Relaxed structures from a DFT study of interstitial H in amorphous In-Ga-Zn oxide (In:Ga:Zn = 1:3:2)

They can include metastable forms and reference structures, such as a clean host or a free molecule. Learned potentials proposed many of the starting structures, and made any amorphous part.

A periodic cell (Ga36HIn12O96Zn24, charge -1), relaxed in HSE06:
169
Lattice="12.8171 0 0 0 12.8171 0 0 0 12.8171" pbc="T T T"
O 2.812 3.243 0.022
O 4.812 9.603 0.039
O 12.607 0.37 0.11
O 12.592 10.731 0.466
O 11.509 6.269 0.605
Ga 2.893 5.013 0.732
Ga 12.771 4.977 0.664
Zn 4.349 7.758 0.698
O 2.722 12.322 0.689
O 6.246 7.203 0.768
Ga 9.799 0.528 0.942
O 6.24 12.258 1.041
O 12.553 3.144 1.055
In 0.52 8.916 1.068
Ga 9.393 9.096 1.152
Ga 4.38 2.663 1.32
O 2.539 9.655 1.416
Zn 6.208 10.302 1.357
Zn 7.812 3.336 1.636
O 4.313 4.477 1.731
O 1.395 5.338 1.697
O 8.9 7.356 1.677
O 8.413 1.317 1.783
Ga 12.536 12.103 1.775
O 11.068 9.009 1.963
O 8.094 10.086 2.01
Ga 6.777 0.689 2.245
O 6.098 2.455 2.262
Ga 7.193 7.115 2.333
O 10.804 12.643 2.338
Zn 2.709 0.3 2.415
O 3.822 7.012 2.412
In 10.833 6.87 2.476
O 0.719 0.619 2.702
Ga 0.098 2.344 2.718
O 0.543 7.772 2.745
O 3.673 1.87 2.898
O 8.809 4.326 2.999
O 11.642 5.029 2.997
O 6.472 5.557 3.032
Ga 3.188 10.217 3.093
O 5.046 10.467 3.097
Ga 2.275 7.438 3.29
O 0.087 10.942 3.266
Ga 4.561 5.504 3.359
O 11.185 2.261 3.462
Zn 0.648 5.106 3.586
Ga 10.432 3.917 3.724
O 7.108 8.233 3.821
O 6.044 0.393 3.896
Ga 8.153 9.762 3.859
O 2.715 11.811 3.888
O 1.039 3.239 3.969
In 11.501 9.539 3.981
Ga 10.775 0.55 4.069
Ga 5.429 2.219 4.16
Ga 7.5 4.714 4.29
O 2.266 5.886 4.292
O 10.502 7.639 4.326
O 2.725 8.918 4.292
O 4.493 3.894 4.544
Ga 5.577 11.534 4.548
O 9.715 10.449 4.585
Ga 0.885 12.098 4.569
O 7.064 2.987 4.809
In 2.716 2.675 5
O 4.733 6.481 4.996
O 7.234 10.884 4.995
Zn 5.659 8.126 5.107
O 9.318 0.679 5.173
O 12.034 12.762 5.23
O 1.701 0.852 5.534
O 10.001 4.095 5.496
O 12.811 5.624 5.693
Zn 11.615 7.21 5.793
O 12.458 8.983 5.772
O 4.421 1.592 5.88
O 7.316 5.561 5.906
Zn 1.635 9.115 5.881
In 8.634 2.438 6.07
Ga 1.806 5.835 6.06
In 8.858 11.709 6.115
O 1.32 11.044 6.21
O 4.82 11.477 6.229
In 5.151 5.122 6.41
H 5.233 8.984 6.36
In 3.02 12.365 6.469
O 2.561 4.251 6.706
Zn 12.684 1.056 6.759
O 2.135 7.425 6.847
In 11.648 4.447 6.921
Zn 8.856 5.558 7.032
O 7.269 1.361 7.191
Zn 12.307 10.308 7.247
Ga 5.502 1.888 7.353
O 11.413 2.44 7.374
O 10.648 6.399 7.385
Zn 5.96 10.459 7.547
O 10.34 10.938 7.609
O 8.953 3.532 7.839
O 5.564 3.698 7.785
O 7.354 9.054 7.823
O 7.705 11.581 7.907
O 1.449 1.833 7.969
O 4.682 6.596 8.183
Ga 1.774 3.596 8.301
Ga 3.014 7.566 8.438
O 12.536 12.56 8.388
O 0.241 4.579 8.478
Ga 8.811 10.042 8.544
In 6.56 7.4 8.692
O 12.351 8.915 8.675
O 2.791 12.157 8.652
Ga 10.218 2.519 8.796
O 7.898 5.788 8.793
Ga 11.064 7.656 8.818
Zn 7.178 3.939 8.867
O 5.35 0.993 8.956
O 2.342 9.178 8.979
Ga 1.268 0.426 9.103
In 7.547 0.595 9.15
O 9.8 0.783 9.203
Ga 10.871 11.997 9.213
O 9.47 8.453 9.302
O 5.026 10.085 9.346
Ga 3.292 10.579 9.632
O 2.816 3.626 9.829
O 2.522 6.465 9.816
Zn 3.95 0.447 10.047
Zn 4.034 5.22 9.996
Zn 9.446 5.551 9.996
O 9.32 11.1 10.044
O 7.592 2.566 10.19
O 10.362 3.756 10.208
O 11.283 6.416 10.171
Zn 0.618 9.487 10.225
Zn 12.311 4.602 10.279
O 12.001 11.14 10.531
O 2.101 0.934 10.724
O 6.495 7.738 10.701
O 5.672 4.831 10.833
O 0.125 2.713 11.019
Zn 8.478 8.421 11.033
Zn 5.767 9.552 11.086
O 7.269 0.025 11.202
O 2.195 10.703 11.205
Ga 1.973 2.816 11.264
Ga 1.679 6.745 11.424
O 4.486 11.94 11.405
Zn 9.014 2.995 11.536
Zn 6.204 3.099 11.511
O 8.887 6.546 11.577
Ga 8.364 11.438 11.559
O 0.715 5.19 11.764
O 0.677 8.232 11.843
Zn 10.81 7.145 11.924
In 6.918 6.022 12.029
O 7.503 9.916 11.972
Ga 11.18 10.712 12.079
Zn 1.355 12.426 12.088
Ga 5.728 0.127 12.248
O 10.197 9.085 12.256
Ga 12.063 2.03 12.452
O 3.2 6.485 12.476
O 5.174 1.864 12.561
O 10.238 1.887 12.573
O 7.679 3.994 12.653
O 9.762 11.8 12.723
Ga 3.347 10.764 12.763

A periodic cell (Ga36HIn12O96Zn24, charge -1), relaxed in r2SCAN:
169
Lattice="12.8171 0 0 0 12.8171 0 0 0 12.8171" pbc="T T T"
O 2.836 3.235 0.033
O 4.766 9.586 0.03
O 12.568 0.425 0.163
O 12.512 10.756 0.394
O 2.545 12.294 0.536
O 11.508 6.322 0.615
Ga 2.895 5.015 0.719
Ga 12.762 5.017 0.686
Zn 4.368 7.771 0.69
O 6.287 7.262 0.774
Ga 9.79 0.554 0.988
O 6.306 12.251 1.039
O 12.522 3.173 1.074
In 0.443 8.97 1.131
Ga 9.438 9.111 1.175
Ga 4.385 2.688 1.31
Zn 6.248 10.269 1.26
O 2.498 9.652 1.403
Zn 7.795 3.354 1.616
O 4.319 4.508 1.749
O 1.409 5.35 1.713
O 8.967 7.352 1.671
Ga 12.506 12.102 1.735
O 8.427 1.365 1.852
O 11.098 9.036 2.011
O 8.118 10.087 2.018
Zn 2.685 0.278 2.212
Ga 6.795 0.677 2.257
O 6.084 2.449 2.304
Ga 7.251 7.134 2.324
O 3.869 7.065 2.422
O 10.784 12.594 2.375
In 10.878 6.879 2.53
O 0.697 0.608 2.736
Ga 0.058 2.343 2.722
O 3.565 1.851 2.791
O 0.526 7.746 2.796
O 8.832 4.307 2.974
O 11.664 5.005 3.009
O 6.504 5.567 3.026
Ga 3.227 10.217 3.048
O 5.079 10.471 3.004
O 0.13 10.918 3.205
Ga 2.297 7.476 3.263
Ga 4.592 5.565 3.377
O 11.175 2.178 3.524
Zn 0.674 5.168 3.603
Ga 10.447 3.868 3.704
O 2.787 11.872 3.768
O 6.073 0.379 3.92
O 7.294 8.183 3.855
Ga 8.214 9.784 3.876
O 0.961 3.273 3.996
In 11.539 9.566 4.048
Ga 10.768 0.428 4.13
Ga 5.552 2.215 4.202
Ga 7.578 4.769 4.295
O 2.379 5.89 4.257
O 2.687 8.966 4.277
O 10.613 7.658 4.405
Ga 0.975 12.158 4.421
O 4.489 3.812 4.504
Ga 5.588 11.466 4.5
In 2.745 2.593 4.731
O 9.748 10.478 4.686
O 7.104 3.059 4.882
O 7.237 10.856 5.004
O 4.853 6.409 5.091
O 9.345 0.569 5.257
O 12.079 12.623 5.284
Zn 6.397 7.543 5.444
O 1.691 0.907 5.455
O 10.049 4.07 5.484
O 0.103 5.721 5.685
O 7.523 5.778 5.817
O 4.434 1.503 5.855
Zn 11.681 7.308 5.919
Zn 1.677 9.201 5.9
Ga 1.927 5.94 6.024
O 12.466 9.145 5.951
In 8.698 2.375 6.061
O 1.426 11.146 6.081
O 4.79 11.315 6.159
In 8.738 11.644 6.305
In 4.909 4.899 6.443
In 3.118 12.453 6.393
Zn 0.006 1.196 6.655
O 2.704 4.402 6.758
In 11.748 4.434 6.833
Zn 12.359 10.984 6.831
O 2.263 7.513 6.88
O 6.354 8.583 7.035
O 7.325 1.183 7.11
Zn 8.942 5.527 7.062
Ga 5.56 1.74 7.32
O 11.458 2.43 7.338
O 10.762 6.312 7.437
Zn 5.927 10.412 7.588
O 5.668 3.532 7.715
O 10.502 11.076 7.706
O 8.943 3.494 7.808
O 1.593 1.923 7.897
H 4.22 6.961 7.918
O 7.615 11.405 8.064
O 4.813 6.252 8.222
Ga 1.869 3.684 8.308
O 12.639 12.669 8.278
O 0.265 4.565 8.49
Ga 1.4 7.59 8.528
O 2.794 12.142 8.565
In 6.716 7.472 8.692
Ga 10.243 2.554 8.767
Zn 7.185 3.92 8.85
O 7.919 5.733 8.797
Ga 11.86 7.22 8.813
O 1.563 9.449 8.802
O 5.353 0.844 8.908
Ga 9.827 9.763 8.935
Ga 1.38 0.515 9.031
In 7.529 0.509 9.128
O 9.822 0.818 9.201
O 8.543 8.563 9.171
Ga 11.043 12.224 9.244
O 4.759 9.986 9.257
O 11.435 8.96 9.377
Ga 2.997 10.408 9.422
O 2.464 6.793 9.845
O 2.814 3.783 9.883
Zn 3.995 0.207 10.029
Zn 3.974 5.485 10.022
Zn 9.445 5.588 9.997
O 7.531 2.532 10.162
O 10.343 3.717 10.217
Zn 12.325 4.508 10.335
O 11.275 6.258 10.279
O 9.699 11.095 10.293
Zn 0.337 9.646 10.384
O 12.213 11.487 10.638
O 2.158 0.925 10.684
O 6.269 7.718 10.698
O 5.558 4.84 10.872
O 0.158 2.688 11.025
Zn 5.582 9.586 11.009
Zn 8.237 8.437 11.113
O 2.199 10.639 11.138
O 7.327 0.044 11.196
Ga 2.034 2.796 11.254
Zn 8.959 2.96 11.501
Zn 6.131 3.11 11.46
Ga 1.636 6.812 11.498
O 4.579 11.869 11.455
O 8.826 6.614 11.557
Ga 8.36 11.424 11.566
O 0.745 5.196 11.798
Zn 10.774 7.21 11.923
O 0.567 8.269 11.896
Zn 1.135 12.321 11.929
In 6.851 6.014 12.018
O 7.352 9.987 11.951
Ga 11.073 10.808 11.981
O 10.148 9.127 12.245
Ga 5.78 0.134 12.256
Ga 12.036 2.07 12.462
O 3.207 6.495 12.468
O 5.202 1.858 12.581
O 10.204 1.905 12.584
O 7.64 3.98 12.629
Ga 3.309 10.758 12.697
O 9.69 11.812 12.812

A periodic cell (Ga36HIn12O96Zn24, charge -1), relaxed in HSE06:
169
Lattice="12.8171 0 0 0 12.8171 0 0 0 12.8171" pbc="T T T"
O 2.852 3.243 0.014
O 4.765 9.588 0.024
O 12.548 0.418 0.173
O 12.496 10.753 0.413
O 2.534 12.284 0.498
O 11.495 6.295 0.623
Ga 2.898 5.008 0.722
Ga 12.767 5.012 0.694
Zn 4.372 7.769 0.701
O 6.293 7.253 0.773
Ga 9.776 0.554 0.989
O 6.302 12.266 1.035
O 12.51 3.171 1.078
In 0.466 8.985 1.129
Ga 9.448 9.104 1.187
Ga 4.39 2.687 1.299
Zn 6.247 10.288 1.255
O 2.508 9.664 1.4
Zn 7.796 3.358 1.617
O 1.415 5.312 1.72
O 8.979 7.352 1.689
Ga 12.474 12.097 1.747
O 8.407 1.364 1.837
O 4.317 4.498 1.755
O 11.104 9.03 2.019
O 8.124 10.083 2.012
Zn 2.641 0.242 2.178
Ga 6.776 0.692 2.252
O 6.076 2.458 2.33
Ga 7.258 7.137 2.32
O 3.884 7.051 2.44
O 10.76 12.603 2.386
In 10.901 6.881 2.527
O 0.674 0.599 2.735
O 3.526 1.821 2.711
Ga 0.05 2.336 2.714
O 0.558 7.736 2.751
O 8.847 4.294 2.977
O 11.674 5.013 3.024
O 6.529 5.561 3.017
Ga 3.233 10.215 3.046
O 5.077 10.494 3.005
O 0.094 10.924 3.223
Ga 2.308 7.466 3.266
Ga 4.623 5.55 3.369
O 11.176 2.18 3.52
Zn 0.695 5.138 3.607
Ga 10.461 3.872 3.704
O 2.762 11.861 3.744
O 7.266 8.202 3.835
O 6.079 0.393 3.921
Ga 8.195 9.79 3.868
O 0.979 3.244 3.98
Ga 10.77 0.442 4.138
In 11.517 9.568 4.052
Ga 5.606 2.231 4.244
Ga 7.612 4.791 4.293
O 2.365 5.907 4.286
O 2.688 8.963 4.265
O 10.636 7.657 4.392
Ga 0.969 12.15 4.424
O 4.463 3.771 4.503
Ga 5.591 11.481 4.497
In 2.765 2.504 4.616
O 9.73 10.457 4.696
O 7.129 3.095 4.908
O 7.24 10.876 4.994
O 4.904 6.345 5.09
O 9.356 0.571 5.28
O 12.085 12.645 5.287
O 1.717 0.891 5.449
Zn 6.429 7.517 5.449
O 10.074 4.038 5.483
O 0.082 5.701 5.7
O 7.646 5.854 5.757
O 4.455 1.488 5.855
Zn 11.68 7.305 5.918
Zn 1.674 9.203 5.887
O 12.461 9.15 5.939
Ga 1.887 5.954 6.041
In 8.716 2.381 6.069
O 1.428 11.148 6.079
O 4.779 11.312 6.142
In 8.746 11.634 6.296
In 3.118 12.442 6.391
In 4.805 4.873 6.459
Zn 0 1.194 6.663
O 2.682 4.464 6.823
Zn 12.364 10.975 6.841
In 11.734 4.431 6.852
O 2.247 7.525 6.882
O 6.346 8.565 7.042
O 7.332 1.233 7.132
Zn 8.961 5.55 7.072
Ga 5.558 1.749 7.327
O 11.46 2.436 7.357
O 10.779 6.318 7.448
Zn 5.925 10.403 7.578
O 5.661 3.544 7.694
O 10.5 11.07 7.713
O 8.969 3.507 7.803
O 1.569 1.93 7.893
H 4.233 6.965 7.928
O 7.603 11.438 8.028
O 4.817 6.25 8.221
Ga 1.839 3.686 8.321
O 12.638 12.659 8.292
O 0.238 4.557 8.505
Ga 1.415 7.595 8.541
O 2.794 12.149 8.553
In 6.726 7.465 8.689
Ga 10.244 2.551 8.778
Zn 7.203 3.905 8.809
O 7.92 5.732 8.79
Ga 11.87 7.21 8.833
O 1.567 9.451 8.806
O 5.354 0.858 8.911
Ga 9.845 9.754 8.941
Ga 1.381 0.517 9.018
In 7.524 0.516 9.12
O 9.825 0.816 9.207
O 8.543 8.576 9.157
Ga 11.037 12.218 9.249
O 4.754 10.001 9.254
O 11.444 8.953 9.375
Ga 2.996 10.413 9.415
O 2.796 3.779 9.882
O 2.47 6.801 9.863
Zn 3.989 0.209 10.022
Zn 3.97 5.477 10.011
Zn 9.439 5.585 10.004
O 7.533 2.54 10.152
O 10.336 3.714 10.222
O 11.263 6.261 10.291
O 9.699 11.09 10.289
Zn 12.317 4.513 10.352
Zn 0.344 9.643 10.389
O 2.143 0.931 10.668
O 6.277 7.719 10.682
O 12.201 11.477 10.652
O 5.537 4.857 10.911
Zn 5.582 9.58 11.002
O 0.156 2.694 11.053
Zn 8.23 8.443 11.098
O 2.208 10.639 11.124
O 7.326 0.037 11.178
Ga 2.028 2.795 11.255
Zn 8.958 2.962 11.507
Zn 6.144 3.127 11.455
Ga 1.639 6.817 11.511
O 4.58 11.888 11.454
O 8.807 6.617 11.555
Ga 8.364 11.425 11.556
O 0.739 5.211 11.809
Zn 10.748 7.191 11.945
O 0.584 8.279 11.911
O 7.351 9.996 11.933
Zn 1.117 12.319 11.925
In 6.845 6.02 12.016
Ga 11.067 10.806 11.995
Ga 5.789 0.141 12.247
O 10.143 9.129 12.257
Ga 12.027 2.064 12.474
O 3.192 6.503 12.498
O 5.231 1.866 12.589
O 10.2 1.901 12.593
O 7.645 3.991 12.63
Ga 3.312 10.759 12.677
O 9.685 11.82 12.804
